Relaxed structures: In0.8125Al0.125Ga0.0625As/In0.625Al0.375As0.6875Sb0.3125 on In0.875Al0.125As(001)

Each layer is strained to the substrate's lattice, and an alloy is one quasirandom cell.

A superlattice of the two layers (Al13As42GaIn34Sb6), relaxed in r2SCAN:
96
Lattice="8.5334 0 0 0 8.5334 0 0 0 36.2176" pbc="T T T"
Al 4.282 4.265 0.643
In 4.286 8.52 0.632
In 8.511 0.057 0.753
In 8.518 4.192 0.789
As 2.27 4.234 2.115
As 2.164 0.03 2.193
As 6.263 4.346 2.186
As 6.365 8.447 2.269
Al 6.37 6.381 3.648
In 6.354 2.147 3.691
In 2.184 2.151 3.738
In 2.155 6.382 3.65
As 4.368 6.399 5.108
As 8.427 6.385 5.061
As 8.512 2.139 5.204
As 4.292 2.131 5.295
In 4.306 4.322 6.731
In 8.49 4.308 6.699
In 4.304 8.474 6.735
In 8.488 8.485 6.702
As 2.125 4.282 8.195
As 2.134 8.523 8.216
As 6.405 4.369 8.315
As 6.391 8.426 8.336
In 2.152 6.39 9.749
In 2.157 2.15 9.753
In 6.381 2.144 9.755
Ga 6.382 6.383 9.757
As 8.433 6.411 11.135
As 4.367 6.308 11.232
As 8.525 2.123 11.258
As 4.282 2.234 11.352
Al 4.31 4.31 12.73
In 8.492 4.312 12.706
In 4.308 8.499 12.745
In 8.485 8.489 12.745
As 2.219 4.311 14.081
As 6.316 4.384 14.225
As 2.128 8.515 14.215
As 6.398 8.432 14.355
In 2.12 2.186 15.65
In 6.41 2.177 15.707
In 2.133 6.37 15.725
Al 6.397 6.373 15.739
As 4.248 2.24 17.183
As 4.361 6.315 17.164
As 8.438 6.392 17.208
As 0.014 2.152 17.261
In 4.262 0.018 18.597
Al 8.524 0.002 18.572
Al 4.277 4.268 18.555
Al 8.517 4.279 18.568
As 6.387 4.244 19.882
As 2.141 4.271 19.858
As 2.017 0.023 20.016
As 6.505 0.043 19.997
In 6.367 6.378 21.426
In 2.107 2.211 21.544
In 6.414 2.182 21.544
In 2.167 6.355 21.466
As 4.286 6.378 23.016
As 4.27 2.164 23.089
As 8.514 2.288 23.147
Sb 8.513 6.297 23.159
In 0.005 0.123 24.622
In 4.27 8.503 24.567
Al 8.428 4.178 24.718
In 4.352 4.304 24.669
Sb 2.028 4.315 26.252
As 6.511 4.319 26.257
Sb 2.139 8.477 26.362
Sb 6.404 8.472 26.353
Al 6.555 6.263 27.809
In 6.44 2.243 27.912
Al 1.977 6.358 27.913
In 2.112 2.169 28.007
Sb 4.288 6.261 29.243
As 4.299 2.262 29.428
As 8.508 6.37 29.407
As 8.516 2.129 29.565
In 4.294 0.048 30.81
Al 0.002 4.269 30.84
Al 4.271 4.19 30.89
Al 8.517 8.503 30.852
As 2.064 0.016 32.243
As 2.136 4.23 32.173
As 6.404 4.24 32.17
As 6.482 0.008 32.279
In 2.235 6.365 33.715
In 6.309 6.354 33.735
In 2.121 2.154 33.839
In 6.414 2.165 33.82
Sb 0.011 6.378 35.336
As 8.519 2.142 35.39
As 4.284 2.23 35.404
As 4.266 6.288 35.393
